Relaxed structures from a DFT study of the aqueous cleavage of the Si-H bond of Si(SiH3)3-H (a cluster model of silicon) by H3PO4; 3 further explicit waters

They can include metastable forms and fragments. Learned potentials proposed many of the starting structures.

The reactants' complex (19 H, 7 O, 1 P and 4 Si atoms, singlet), relaxed in B3LYP-D4 in a continuum of water:
31
pbc="F F F"
Si -2.039 -1.233 1.985
Si -2.528 -0.689 -0.247
Si -1.598 1.316 -1.042
Si -1.906 -2.474 -1.637
H -4.011 -0.551 -0.35
O 0.573 0.29 1.061
P 1.907 -0.52 1.26
O 1.828 -1.636 0.162
O 3.089 0.467 0.896
O 2.119 -1.091 2.607
O 2.662 1.769 -1.39
O 1.89 -0.744 -2.268
O 0.24 2.453 2.476
H -0.842 -2.102 2.091
H -3.194 -1.998 2.533
H -1.854 -0.029 2.834
H -2.519 1.879 -2.07
H -0.282 1.107 -1.69
H -1.457 2.328 0.036
H -2.563 -3.736 -1.199
H -0.436 -2.676 -1.593
H -2.299 -2.212 -3.048
H 0.457 1.113 1.636
H 1.814 -1.313 -0.806
H 2.96 0.996 0.055
H 1.919 2.394 -1.348
H 3.399 2.263 -1.783
H 2.15 0.192 -2.108
H 1.002 -0.695 -2.657
H -0.589 2.867 2.185
H 0.106 2.266 3.419

The products' complex (19 H, 7 O, 1 P and 4 Si atoms, singlet), relaxed in B3LYP-D4 in a continuum of water:
31
pbc="F F F"
Si -0.932 -2.501 -2.408
Si -1.005 -0.888 -0.698
Si -1.516 -1.9 1.362
Si -2.546 0.811 -1.187
H 1.103 1.167 -3.804
O 2.25 -1.263 0.789
P 2.004 -0.552 -0.589
O 2.356 -1.451 -1.707
O 2.804 0.79 -0.631
O 0.491 -0.094 -0.577
O -0.163 2.02 2.223
O 1.488 -0.058 2.931
O 1.941 2.824 0.661
H -2.324 -2.981 -2.62
H -0.431 -1.91 -3.674
H -0.084 -3.66 -2.033
H -0.475 -2.887 1.745
H -2.818 -2.603 1.217
H -1.639 -0.883 2.438
H -2.498 1.843 -0.115
H -3.913 0.231 -1.24
H -2.234 1.455 -2.49
H 1.938 -0.774 1.632
H 0.517 1.144 -3.318
H 2.436 1.589 -0.099
H -0.989 1.812 1.758
H -0.419 2.625 2.938
H 0.833 0.652 2.725
H 1.032 -0.666 3.533
H 1.652 3.512 0.042
H 1.142 2.595 1.195

The products' complex (19 H, 7 O, 1 P and 4 Si atoms, singlet), relaxed in B3LYP-D4 in a continuum of water:
31
pbc="F F F"
Si -0.93 -2.507 -2.413
Si -0.998 -0.895 -0.702
Si -1.521 -1.9 1.358
Si -2.537 0.807 -1.192
H 0.802 1.419 -3.8
O 2.241 -1.283 0.808
P 2.011 -0.577 -0.576
O 2.368 -1.485 -1.686
O 2.82 0.759 -0.616
O 0.501 -0.109 -0.58
O -0.157 2.023 2.203
O 1.487 -0.052 2.937
O 1.925 2.819 0.609
H -2.324 -2.976 -2.637
H -0.414 -1.918 -3.674
H -0.093 -3.674 -2.035
H -0.493 -2.901 1.742
H -2.832 -2.587 1.214
H -1.63 -0.88 2.433
H -2.468 1.851 -0.133
H -3.906 0.231 -1.214
H -2.246 1.434 -2.507
H 1.933 -0.783 1.646
H 0.802 1.087 -3.116
H 2.44 1.57 -0.112
H -0.986 1.809 1.745
H -0.409 2.638 2.91
H 0.839 0.661 2.723
H 1.023 -0.651 3.543
H 1.616 3.477 -0.033
H 1.134 2.592 1.156
